Relaxed structures from a DFT study of Ti(NMe2)4 adsorbed on bare MgO(100)

They can include metastable forms and reference structures, such as a clean host or a free molecule. Learned potentials proposed many of the starting structures, and made any amorphous part.

A slab (C8H24Mg48N4O48Ti), relaxed in r2SCAN+rVV10 with the first 32 atoms held:
133
Lattice="11.8655 0 0 0 11.8655 0 0 0 28" pbc="T T F"
O 1.464 1.476 5
O 4.431 1.476 5
O 7.397 1.476 5
O 10.364 1.476 5
Mg 2.948 2.96 5.04
Mg 5.915 2.96 5.04
Mg 8.881 2.96 5.04
Mg 11.847 2.96 5.04
O 1.464 4.442 5
O 4.431 4.442 5
O 7.397 4.442 5
O 10.364 4.442 5
Mg 2.948 5.926 5.04
Mg 5.915 5.926 5.04
Mg 8.881 5.926 5.04
Mg 11.847 5.926 5.04
O 1.464 7.408 5
O 4.431 7.408 5
O 7.397 7.408 5
O 10.364 7.408 5
Mg 2.948 8.892 5.04
Mg 5.915 8.892 5.04
Mg 8.881 8.892 5.04
Mg 11.847 8.892 5.04
O 1.464 10.375 5
O 4.431 10.375 5
O 7.397 10.375 5
O 10.364 10.375 5
Mg 2.948 11.859 5.04
Mg 5.915 11.859 5.04
Mg 8.881 11.859 5.04
Mg 11.847 11.859 5.04
Mg 1.455 1.467 7.092
Mg 4.42 1.465 7.126
Mg 7.399 1.479 7.109
Mg 10.381 1.489 7.148
O 2.929 2.941 7.133
O 5.915 2.967 7.109
O 8.881 2.964 7.118
Mg 1.452 4.432 7.126
Mg 4.434 4.445 7.112
Mg 7.401 4.446 7.114
Mg 10.376 4.431 7.134
O 2.955 5.927 7.109
O 5.914 5.926 7.119
O 8.88 5.925 7.119
O 11.844 5.928 7.112
Mg 1.467 7.41 7.109
Mg 4.434 7.413 7.114
Mg 7.396 7.407 7.114
Mg 10.36 7.406 7.11
O 2.952 8.893 7.119
O 5.913 8.892 7.118
O 8.873 8.885 7.106
O 11.85 8.89 7.112
Mg 1.476 10.392 7.149
Mg 4.419 10.387 7.134
Mg 7.394 10.372 7.11
Mg 10.362 10.375 7.112
O 5.916 11.856 7.112
O 8.878 11.862 7.111
O 2.928 0.011 7.154
O 11.861 0.007 7.159
O 0 2.941 7.153
O 4.443 1.5 9.181
O 7.394 1.477 9.237
O 10.345 1.488 9.234
Mg 2.974 2.986 9.183
Mg 5.921 2.96 9.178
Mg 8.877 2.966 9.187
O 4.434 4.447 9.246
O 7.395 4.444 9.237
O 1.486 4.456 9.18
Mg 2.948 5.933 9.178
Mg 5.916 5.928 9.198
Mg 8.881 5.929 9.198
Mg 11.848 5.931 9.177
O 1.465 7.406 9.238
O 4.431 7.407 9.238
O 7.397 7.409 9.239
O 10.363 7.409 9.234
Mg 2.953 8.889 9.189
Mg 5.916 8.893 9.197
Mg 8.874 8.887 9.174
Mg 11.843 8.877 9.176
O 10.331 10.345 9.183
O 1.472 10.356 9.24
O 4.453 10.365 9.25
O 7.397 10.376 9.234
Mg 5.919 11.861 9.177
Mg 8.865 11.857 9.175
O 10.353 4.465 9.252
Mg 11.782 11.795 9.278
Mg 11.834 3.009 9.422
Mg 2.997 11.844 9.417
O 1.453 1.462 9.641
H 9.901 0.995 11.433
H 0.877 9.872 11.433
H 5.066 0.957 11.649
H 2.377 3.829 11.626
H 1.106 5.032 11.647
H 11.002 9.598 11.594
H 9.541 11.133 11.563
N 11.582 11.614 11.618
N 3.027 0.373 11.698
H 3.939 2.297 11.653
N 0.401 3.031 11.707
Ti 1.116 1.113 11.776
C 10.191 0.074 11.933
C 11.843 10.212 11.943
C 1.391 4.049 12.046
C 4.101 1.293 12.055
H 2.544 10.239 12.2
H 4.259 10.617 12.224
H 10.262 2.65 12.274
H 10.729 4.344 12.286
C 11.082 3.326 12.506
C 3.261 11.015 12.459
H 10.004 0.171 13.008
H 0.091 10.033 13.019
H 4.222 1.372 13.143
H 1.501 4.157 13.133
H 3.203 11.183 13.545
H 11.284 3.258 13.585
N 1.092 1.078 13.745
H 2.628 2.531 13.85
H 11.46 11.532 14.204
C 1.993 1.928 14.497
C 0.294 0.338 14.691
H 2.654 1.336 15.15
H 1.44 2.62 15.153
H 11.578 1.012 15.341
H 0.927 11.598 15.36

A slab (C8H24Mg48N4O48Ti), relaxed in r2SCAN+rVV10 with the first 32 atoms held:
133
Lattice="11.8655 0 0 0 11.8655 0 0 0 28" pbc="T T F"
O 1.464 1.476 5
O 4.431 1.476 5
O 7.397 1.476 5
O 10.364 1.476 5
Mg 2.948 2.96 5.04
Mg 5.915 2.96 5.04
Mg 8.881 2.96 5.04
Mg 11.847 2.96 5.04
O 1.464 4.442 5
O 4.431 4.442 5
O 7.397 4.442 5
O 10.364 4.442 5
Mg 2.948 5.926 5.04
Mg 5.915 5.926 5.04
Mg 8.881 5.926 5.04
Mg 11.847 5.926 5.04
O 1.464 7.408 5
O 4.431 7.408 5
O 7.397 7.408 5
O 10.364 7.408 5
Mg 2.948 8.892 5.04
Mg 5.915 8.892 5.04
Mg 8.881 8.892 5.04
Mg 11.847 8.892 5.04
O 1.464 10.375 5
O 4.431 10.375 5
O 7.397 10.375 5
O 10.364 10.375 5
Mg 2.948 11.859 5.04
Mg 5.915 11.859 5.04
Mg 8.881 11.859 5.04
Mg 11.847 11.859 5.04
Mg 10.364 10.375 7.043
Mg 1.456 1.468 7.136
Mg 4.425 1.48 7.115
Mg 7.389 1.487 7.11
Mg 10.377 1.468 7.141
O 2.95 2.961 7.113
O 5.911 2.963 7.112
O 8.877 2.959 7.111
O 11.846 2.957 7.119
Mg 1.466 4.436 7.116
Mg 4.431 4.442 7.113
Mg 7.395 4.448 7.116
Mg 10.364 4.442 7.114
O 2.951 5.922 7.112
O 5.912 5.924 7.113
O 8.882 5.928 7.119
O 11.851 5.926 7.111
Mg 1.474 7.398 7.11
Mg 4.438 7.405 7.115
Mg 7.406 7.417 7.136
Mg 10.35 7.417 7.141
O 2.947 8.889 7.111
O 5.917 8.894 7.12
O 11.826 8.914 7.144
Mg 1.454 10.388 7.143
Mg 4.431 10.375 7.112
Mg 7.408 10.362 7.144
O 8.902 11.836 7.144
O 2.946 11.856 7.12
O 5.915 11.861 7.111
O 8.907 8.92 7.162
O 11.82 11.83 7.162
Mg 5.895 -0.001 9.179
Mg 8.823 0.062 9.195
O 1.492 1.5 9.213
O 4.433 1.476 9.235
O 7.378 1.496 9.213
O 10.332 1.477 9.214
Mg 2.949 2.961 9.195
Mg 5.909 2.966 9.193
Mg 8.876 2.975 9.186
Mg 11.845 2.964 9.207
O 1.465 4.444 9.235
O 4.431 4.442 9.235
O 7.397 4.441 9.235
O 10.364 4.442 9.234
Mg 2.953 5.919 9.193
Mg 5.913 5.923 9.195
Mg 8.882 5.92 9.208
Mg 11.851 5.909 9.187
O 1.484 7.389 9.214
O 4.429 7.408 9.235
O 7.37 7.384 9.213
O 10.396 7.407 9.214
Mg 0.038 8.823 9.193
Mg 2.967 8.886 9.18
Mg 5.91 8.89 9.207
O 1.464 10.342 9.23
O 4.431 10.375 9.235
O 7.397 10.408 9.23
Mg 2.952 11.86 9.206
Mg 0.046 0.062 9.45
Mg 8.816 8.822 9.451
O 10.364 10.374 9.771
H 7.603 0.047 11.363
H 1.235 8.777 11.374
N 0.011 0.082 11.639
H 0.359 2.175 11.605
H 8.521 6.704 11.623
N 8.851 8.8 11.638
H 7.082 9.952 11.73
Ti 10.363 10.376 11.708
H 1.764 10.771 11.733
H 10.517 1.694 11.769
H 10.226 7.198 11.765
H 2.04 0.648 11.861
H 6.833 8.207 11.875
C 11.534 1.433 12.056
C 9.211 7.455 12.062
C 7.508 9.04 12.144
C 1.354 11.692 12.14
C 7.966 0.351 12.346
H 8.097 1.445 12.325
H 0.724 7.419 12.383
C 0.874 8.511 12.37
N 11.531 9.213 12.703
N 9.19 11.545 12.689
H 7.162 0.133 13.068
H 11.639 1.573 13.143
H 1.687 8.735 13.078
H 9.12 7.321 13.151
H 7.479 9.12 13.244
H 1.387 11.623 13.241
C 9.596 0.009 14.039
C 11.125 8.925 14.062
H 9.571 1.095 14.202
H 10.617 11.543 14.239
H 11.137 7.844 14.255
H 10.108 9.274 14.256
H 11.796 9.399 14.795
H 8.931 11.413 14.786

A slab (C8H24Mg48N4O48Ti), relaxed in r2SCAN+rVV10 with the first 32 atoms held:
133
Lattice="11.8655 0 0 0 11.8655 0 0 0 28" pbc="T T F"
O 1.464 1.476 5
O 4.431 1.476 5
O 7.397 1.476 5
O 10.364 1.476 5
Mg 2.948 2.96 5.04
Mg 5.915 2.96 5.04
Mg 8.881 2.96 5.04
Mg 11.847 2.96 5.04
O 1.464 4.442 5
O 4.431 4.442 5
O 7.397 4.442 5
O 10.364 4.442 5
Mg 2.948 5.926 5.04
Mg 5.915 5.926 5.04
Mg 8.881 5.926 5.04
Mg 11.847 5.926 5.04
O 1.464 7.408 5
O 4.431 7.408 5
O 7.397 7.408 5
O 10.364 7.408 5
Mg 2.948 8.892 5.04
Mg 5.915 8.892 5.04
Mg 8.881 8.892 5.04
Mg 11.847 8.892 5.04
O 1.464 10.375 5
O 4.431 10.375 5
O 7.397 10.375 5
O 10.364 10.375 5
Mg 2.948 11.859 5.04
Mg 5.915 11.859 5.04
Mg 8.881 11.859 5.04
Mg 11.847 11.859 5.04
Mg 1.476 1.465 7.134
Mg 4.42 1.461 7.149
Mg 7.399 1.477 7.112
Mg 10.367 1.479 7.11
O 2.944 2.959 7.119
O 5.912 2.962 7.112
O 8.888 2.966 7.106
O 11.848 2.96 7.118
Mg 1.461 4.439 7.114
Mg 4.429 4.441 7.109
Mg 7.401 4.446 7.11
Mg 10.366 4.444 7.114
O 2.941 5.925 7.11
O 5.918 5.924 7.112
O 8.881 5.927 7.119
O 11.847 5.925 7.119
Mg 1.462 7.406 7.112
Mg 4.444 7.42 7.126
Mg 7.385 7.421 7.135
Mg 10.36 7.405 7.114
O 2.967 8.91 7.133
O 8.88 8.887 7.118
O 11.845 8.884 7.109
Mg 1.475 10.387 7.125
Mg 4.44 10.385 7.092
Mg 7.38 10.363 7.148
Mg 10.362 10.372 7.108
O 8.882 11.855 7.111
O 11.845 11.861 7.112
O 5.894 8.911 7.153
O 2.967 11.841 7.154
O 5.9 11.845 7.159
O 1.441 1.487 9.247
O 4.424 1.498 9.241
O 7.431 1.507 9.183
O 10.364 1.475 9.233
Mg 2.942 2.963 9.19
Mg 5.919 2.976 9.176
Mg 8.887 2.965 9.174
Mg 11.844 2.959 9.197
O 1.464 4.445 9.238
O 4.431 4.447 9.239
O 7.398 4.443 9.234
O 10.364 4.443 9.239
Mg 2.947 5.92 9.179
Mg 5.913 5.921 9.178
Mg 8.88 5.923 9.198
Mg 11.845 5.923 9.197
O 1.461 7.405 9.246
O 4.41 7.396 9.182
O 10.366 7.408 9.237
Mg 2.921 8.867 9.184
Mg 8.883 8.885 9.186
Mg 11.839 8.891 9.178
O 1.452 10.351 9.18
O 7.414 10.364 9.232
O 10.366 10.374 9.236
Mg 8.896 11.86 9.174
Mg 11.841 11.856 9.177
Mg 5.979 0.058 9.278
O 7.407 7.388 9.254
Mg 2.897 0.011 9.411
Mg 5.925 8.845 9.426
O 4.438 10.396 9.641
H 5.076 2.015 11.429
H 7.823 10.804 11.441
H 8.235 0.656 11.545
N 6.18 0.237 11.619
H 6.821 2.235 11.618
H 4.641 6.887 11.645
H 3.447 8.165 11.627
H 0.784 11.044 11.641
N 5.467 8.841 11.707
H 1.834 9.641 11.654
N 2.851 11.511 11.694
Ti 4.76 10.76 11.775
C 7.563 11.74 11.929
C 5.958 1.644 11.95
C 4.419 7.884 12.046
C 1.727 10.653 12.05
H 1.691 1.333 12.171
H 3.422 1.628 12.173
H 6.928 7.463 12.334
H 7.48 9.131 12.295
C 2.664 0.892 12.431
C 6.624 8.502 12.529
H 5.831 1.818 13.025
H 7.757 11.654 13.005
H 4.298 7.786 13.132
H 1.594 10.591 13.138
H 2.695 0.739 13.52
H 6.412 8.601 13.604
N 4.769 10.804 13.744
H 3.162 9.43 13.853
H 6.326 0.284 14.202
C 3.824 10.004 14.498
C 5.606 11.501 14.69
H 3.192 10.633 15.146
H 4.339 9.29 15.161
H 6.167 10.799 15.329
H 5.003 0.26 15.369

A slab (C8H24Mg48N4O48Ti), relaxed in r2SCAN+rVV10 with the first 32 atoms held:
133
Lattice="11.8655 0 0 0 11.8655 0 0 0 28" pbc="T T F"
O 1.464 1.476 5
O 4.431 1.476 5
O 7.397 1.476 5
O 10.364 1.476 5
Mg 2.948 2.96 5.04
Mg 5.915 2.96 5.04
Mg 8.881 2.96 5.04
Mg 11.847 2.96 5.04
O 1.464 4.442 5
O 4.431 4.442 5
O 7.397 4.442 5
O 10.364 4.442 5
Mg 2.948 5.926 5.04
Mg 5.915 5.926 5.04
Mg 8.881 5.926 5.04
Mg 11.847 5.926 5.04
O 1.464 7.408 5
O 4.431 7.408 5
O 7.397 7.408 5
O 10.364 7.408 5
Mg 2.948 8.892 5.04
Mg 5.915 8.892 5.04
Mg 8.881 8.892 5.04
Mg 11.847 8.892 5.04
O 1.464 10.375 5
O 4.431 10.375 5
O 7.397 10.375 5
O 10.364 10.375 5
Mg 2.948 11.859 5.04
Mg 5.915 11.859 5.04
Mg 8.881 11.859 5.04
Mg 11.847 11.859 5.04
O 11.828 0.011 7.133
Mg 1.453 1.488 7.126
Mg 4.432 1.474 7.109
Mg 7.413 1.465 7.149
Mg 10.354 1.485 7.092
O 2.949 2.963 7.112
O 5.912 2.956 7.112
Mg 1.452 4.43 7.135
Mg 4.428 4.446 7.11
Mg 7.397 4.444 7.112
Mg 10.376 4.425 7.149
O 2.947 5.926 7.119
O 5.907 5.933 7.106
O 8.884 5.927 7.111
O 11.852 5.924 7.119
Mg 1.468 7.405 7.114
Mg 4.429 7.41 7.114
Mg 7.394 7.412 7.11
Mg 10.367 7.407 7.109
O 2.948 8.892 7.119
O 5.914 8.893 7.118
O 8.878 8.89 7.112
O 11.854 8.89 7.109
Mg 1.467 10.373 7.112
Mg 4.435 10.372 7.114
Mg 7.409 10.387 7.134
Mg 10.352 10.386 7.126
O 2.949 11.851 7.109
O 5.915 11.854 7.119
O 8.899 0.012 7.153
O 8.894 2.945 7.159
O 11.827 2.94 7.153
O 1.477 1.455 9.18
O 4.427 1.476 9.238
O 7.377 1.468 9.239
Mg 2.952 2.958 9.177
Mg 5.898 2.963 9.176
O 4.431 4.443 9.234
O 7.366 4.475 9.183
O 10.375 4.459 9.235
Mg 2.95 5.925 9.198
Mg 5.909 5.932 9.174
Mg 8.879 5.941 9.175
Mg 11.853 5.928 9.188
O 1.465 7.411 9.238
O 4.431 7.409 9.239
O 7.398 7.409 9.234
O 10.365 7.411 9.237
Mg 2.95 8.89 9.197
Mg 5.914 8.889 9.197
Mg 8.882 8.886 9.176
Mg 11.847 8.885 9.178
O 1.468 10.371 9.246
O 4.428 10.374 9.238
O 7.386 10.352 9.248
O 10.387 10.363 9.181
Mg 0.007 11.832 9.184
Mg 2.954 11.858 9.178
Mg 5.91 11.852 9.189
Mg 8.816 3.024 9.279
O 1.486 4.452 9.254
Mg 0.029 2.97 9.423
Mg 8.863 11.808 9.416
O 10.347 1.484 9.643
H 6.88 2.073 11.423
H 9.89 4.893 11.445
H 0.8 0.531 11.632
H 2.03 1.776 11.638
N 8.63 3.221 11.619
H 6.618 3.815 11.594
H 8.164 5.266 11.56
H 11.15 10.824 11.647
N 0.045 2.523 11.709
H 9.788 9.724 11.65
N 9.243 11.773 11.696
Ti 9.99 1.817 11.776
C 7.225 2.967 11.94
C 8.962 4.609 11.937
C 1.044 1.515 12.046
C 10.145 10.683 12.052
H 7.251 0.42 12.204
H 7.6 10.563 12.208
H 1.378 4.039 12.3
H 11.557 4.531 12.282
C 0.354 3.7 12.514
C 8.014 11.552 12.454
H 7.043 2.849 13.014
H 9.05 4.796 13.013
H 1.157 1.405 13.132
H 10.222 10.562 13.14
H 8.183 11.595 13.54
H 0.279 3.497 13.593
N 9.95 1.834 13.745
H 11.389 0.284 13.849
H 8.546 3.338 14.205
C 10.792 0.925 14.496
C 9.212 2.634 14.691
H 10.193 0.269 15.149
H 11.489 1.47 15.153
H 9.888 3.21 15.344
H 8.601 2.002 15.358

The free adsorbate (C8H24N4Ti), relaxed in r2SCAN+rVV10:
37
C8H24N4Ti
Ti 0 0.014 0.018
C -0.515 2.158 -1.872
N -0.388 1.828 -0.47
C -0.654 2.96 0.384
H -1.516 2.549 -2.108
H 0.214 2.924 -2.179
H -0.35 1.274 -2.494
H 0.048 3.785 0.192
H -0.566 2.678 1.434
H -1.668 3.358 0.226
C 2.515 -1.463 0.391
N 1.837 -0.409 -0.329
C 2.716 0.277 -1.246
H 3.371 -1.078 0.966
H 1.834 -1.954 1.089
H 2.906 -2.231 -0.294
H 2.184 1.073 -1.769
H 3.127 -0.412 -1.999
H 3.572 0.732 -0.724
C 0.497 0.354 2.801
N -0.398 -0.283 1.86
C -1.402 -1.093 2.502
H 1.263 0.934 2.274
H 1.018 -0.383 3.431
H -0.037 1.042 3.473
H -2.047 -1.557 1.756
H -0.951 -1.893 3.108
H -2.032 -0.495 3.177
C -0.692 -2.362 -1.749
N -1.074 -1.173 -1.026
C -2.471 -0.841 -1.207
H -1.27 -3.237 -1.417
H -0.866 -2.252 -2.83
H 0.367 -2.574 -1.596
H -3.128 -1.644 -0.841
H -2.725 0.072 -0.663
H -2.716 -0.679 -2.268
